Relaxed structures from a DFT study of Si vacancy in LuSi (Cmcm)

They can include metastable forms and reference structures, such as a clean host or a free molecule. Learned potentials proposed many of the starting structures, and made any amorphous part.

A periodic cell (Lu48Si47), relaxed in r2SCAN:
95
Lattice="-8.2702 10.2317 0 8.2702 10.2317 0 8.2702 0 -11.2452" pbc="T T T"
Lu 6.203 3.677 -10.31
Lu 10.348 3.676 -10.306
Si 4.134 5.911 -10.308
Si 8.272 5.912 -10.308
Lu 4.182 8.792 -10.284
Lu 8.225 8.792 -10.282
Lu 12.39 8.797 -10.32
Si 2.087 11.038 -10.31
Si 6.204 11.005 -10.284
Si 10.32 11.038 -10.31
Si 14.473 11.03 -10.32
Lu 6.203 13.899 -10.309
Lu 10.328 13.907 -10.306
Si 4.135 16.152 -10.309
Si 8.271 16.152 -10.309
Lu 8.285 19.028 -10.321
Lu 0.009 11.667 -8.452
Lu 12.397 11.667 -8.451
Si 6.203 19.662 -8.453
Si 4.13 4.309 -8.438
Si 8.276 4.309 -8.438
Lu 2.07 6.556 -8.441
Lu 6.203 6.559 -8.449
Lu 10.336 6.556 -8.441
Si 2.081 9.428 -8.44
Si 6.203 9.442 -8.399
Si 10.325 9.427 -8.438
Lu 4.158 11.672 -8.425
Lu 8.248 11.672 -8.424
Si 4.137 14.551 -8.428
Si 8.269 14.551 -8.428
Lu 6.203 16.787 -8.439
Lu 2.068 3.68 -6.559
Lu 6.203 3.69 -6.587
Si 4.135 5.922 -6.561
Si 8.272 5.922 -6.561
Lu 0.004 8.796 -6.569
Si -2.067 11.042 -6.608
Si 2.068 11.041 -6.56
Si 10.338 11.041 -6.559
Lu 2.068 13.912 -6.56
Si 4.135 16.154 -6.558
Si 8.271 16.154 -6.558
Lu 4.133 19.028 -6.569
Lu 4.132 8.796 -6.549
Lu 8.274 8.796 -6.549
Si 6.203 11.042 -6.51
Lu 6.203 13.922 -6.532
Lu 4.158 1.44 -4.694
Si 0.006 4.309 -4.681
Si 4.137 4.319 -4.691
Lu 2.066 6.556 -4.678
Lu 6.203 6.555 -4.68
Si -2.067 9.442 -4.72
Si 2.054 9.428 -4.68
Si 6.203 9.43 -4.665
Si 10.352 9.428 -4.679
Lu -0.022 11.672 -4.694
Lu 4.127 11.667 -4.668
Lu 8.279 11.667 -4.667
Si 4.13 14.54 -4.681
Si -0.001 14.55 -4.691
Lu 2.07 16.788 -4.678
Lu 6.203 16.791 -4.669
Si 2.087 0.805 -2.808
Lu 2.078 3.676 -2.812
Si 0.002 5.911 -2.811
Si 4.135 5.92 -2.81
Lu -4.088 8.792 -2.835
Lu -0.046 8.792 -2.837
Lu 4.12 8.796 -2.798
Lu 8.285 8.796 -2.798
Si -2.066 11.004 -2.834
Si 2.049 11.037 -2.808
Si 6.203 11.03 -2.799
Lu -2.067 13.899 -2.81
Lu 2.058 13.907 -2.812
Lu 6.203 13.909 -2.809
Si 4.134 16.143 -2.811
Si 0.001 16.152 -2.81
Lu 0.012 1.434 -0.937
Si 0.004 4.301 -0.937
Si 4.136 4.307 -0.937
Lu -2.067 6.51 -0.937
Lu 2.059 6.556 -0.937
Si -6.139 9.428 -0.936
Si 2.005 9.428 -0.937
Si 6.202 9.431 -0.937
Lu -4.089 11.66 -0.936
Lu -0.044 11.661 -0.936
Lu 4.123 11.665 -0.937
Si -0.001 14.539 -0.937
Si 4.132 14.533 -0.937
Lu -2.067 16.785 -0.937
Lu 2.077 16.788 -0.937

A periodic cell (Lu48Si47), relaxed in r2SCAN:
95
Lattice="-8.2702 10.2317 0 8.2702 10.2317 0 8.2702 0 -11.2452" pbc="T T T"
Lu 6.197 3.703 -10.302
Lu 10.347 3.703 -10.303
Si 4.099 5.917 -10.273
Si 8.271 5.985 -10.323
Lu 4.159 8.815 -10.267
Lu 12.386 8.815 -10.267
Si 6.202 10.995 -10.285
Si 10.342 10.995 -10.285
Si 2.086 11.052 -10.327
Si 14.458 11.052 -10.327
Lu 6.226 13.9 -10.298
Lu 10.318 13.9 -10.298
Si 4.175 16.149 -10.273
Si 8.272 16.16 -10.317
Lu 8.272 19.047 -10.33
Lu 8.272 8.912 -9.985
Si 2.074 9.456 -8.452
Lu 0.002 11.688 -8.47
Si 6.2 19.688 -8.452
Si 4.122 4.328 -8.421
Si 8.272 4.316 -8.431
Lu 2.057 6.579 -8.436
Lu 6.202 6.58 -8.443
Lu 10.341 6.58 -8.443
Si 6.162 9.487 -8.359
Si 10.382 9.487 -8.359
Lu 4.159 11.7 -8.438
Lu 8.272 11.712 -8.393
Lu 12.385 11.7 -8.438
Si 4.151 14.56 -8.421
Si 8.272 14.58 -8.423
Lu 6.216 16.811 -8.436
Lu 6.207 3.711 -6.585
Si 4.137 5.941 -6.559
Si 8.272 5.939 -6.565
Lu 0.002 8.828 -6.589
Lu 4.137 8.818 -6.559
Si -2.071 11.088 -6.625
Si 2.075 11.087 -6.625
Lu 2.067 13.942 -6.585
Si 4.137 16.172 -6.559
Si 8.272 16.17 -6.554
Lu 4.137 19.05 -6.559
Lu 2.067 3.711 -6.534
Lu 8.272 8.828 -6.53
Si 6.199 11.088 -6.494
Si 10.345 11.087 -6.494
Lu 6.207 13.942 -6.534
Si -2.108 9.487 -4.76
Si 2.112 9.487 -4.76
Lu 4.159 1.469 -4.681
Si 0.002 4.316 -4.688
Si 4.151 4.328 -4.698
Lu 2.071 6.58 -4.676
Lu 6.216 6.579 -4.683
Si 6.2 9.456 -4.667
Si 10.344 9.456 -4.667
Lu 0.002 11.712 -4.726
Lu 4.115 11.7 -4.681
Si 0.001 14.58 -4.696
Si 4.122 14.56 -4.698
Lu 2.057 16.811 -4.683
Lu 6.202 16.811 -4.676
Lu 8.272 11.688 -4.648
Lu 0.002 8.911 -3.134
Lu -4.111 8.814 -2.851
Lu 4.115 8.815 -2.852
Si 2.086 0.82 -2.792
Lu 2.077 3.703 -2.816
Si 4.175 5.917 -2.845
Si 0.001 5.985 -2.795
Lu 8.272 8.816 -2.789
Si -2.069 10.995 -2.834
Si 2.072 10.995 -2.834
Si 6.188 11.052 -2.792
Lu -2.045 13.9 -2.821
Lu 2.048 13.9 -2.821
Lu 6.197 13.934 -2.817
Si 4.098 16.148 -2.846
Si 0.002 16.16 -2.802
Lu 0.002 1.458 -0.937
Si 0.001 4.325 -0.937
Lu -2.241 6.419 -0.937
Lu 2.243 6.421 -0.937
Si 0 7.706 -0.937
Si -6.154 9.447 -0.937
Si 6.158 9.447 -0.937
Lu 0.002 11.567 -0.937
Lu -4.078 11.657 -0.937
Lu 4.081 11.657 -0.937
Si -4.094 14.515 -0.937
Si 0.002 14.519 -0.937
Si 4.097 14.514 -0.937
Lu -2.076 16.798 -0.937
Lu 2.079 16.798 -0.937
